Relaxed surfaces of PZnCuS4 (I-4)

Miller indices refer to the conventional cell with roughly a = 5.7 Å, c = 9.1 Å. A slab's termination, or an adsorbate's site, needn't be the most stable one. Unless it was free, the lattice is the bulk crystal's, which may come from another functional.

A (101) slab (3 Cu, 3 P, 12 S and 3 Zn atoms), relaxed in r2SCAN with the first 7 atoms held:
21
Lattice="5.4748 0 0 -2.7374 5.3949 0 0 0 26.8073" pbc="T T F"
S 1.269 4.931 11.788
Cu 2.737 3.231 12.204
S 1.516 1.405 12.833
P 0 5.234 13.383
S -1.269 3.692 13.892
Zn 0 1.842 14.563
S 3.959 0.118 15.02
S 3.953 2.26 7.027
Cu -0.258 0.719 8.039
S 1.507 4.137 8.06
P 2.796 2.592 8.603
S 1.524 1.067 9.253
Zn 0.003 4.564 9.75
S 3.952 2.918 10.318
S 1.23 2.074 16.584
Cu 2.776 0.44 16.928
S -1.189 3.976 17.479
P -0.03 2.391 18.17
S 4.125 0.893 18.729
Zn 2.416 4.239 18.671
S 1.084 2.803 19.82

A (112) slab (4 Cu, 4 P, 16 S and 4 Zn atoms), relaxed in r2SCAN with the first 10 atoms held:
28
Lattice="6.0497 0 0 0 7.7425 0 0 0 25.8136" pbc="T T F"
P 1.095 0 10.756
Zn 4.12 1.936 10.756
Cu 4.12 5.807 10.756
S 0.791 0.034 12.794
S 3.867 5.632 13.02
S 3.823 2.111 13.072
S 0.567 3.838 13.063
Cu 1.643 1.936 13.731
P 4.668 3.871 13.731
Zn 1.643 5.807 13.731
S 2.869 2.101 7.031
S 5.608 3.855 6.976
S 2.869 5.597 7.014
P 3.632 3.822 7.703
Cu 0.875 2.4 7.998
Zn 0.908 5.327 8.084
S 3.38 3.907 9.781
S 0.251 1.715 9.993
S 0.231 5.973 10.139
S 3.038 7.708 10.087
S 4.302 3.878 15.76
S 1.378 1.758 15.978
S 1.345 5.955 16.027
Zn 5.177 1.765 16.206
Cu 5.2 5.901 16.213
S 4.081 7.673 16.845
P 1.939 7.737 17.01
S 1.317 0.006 18.822
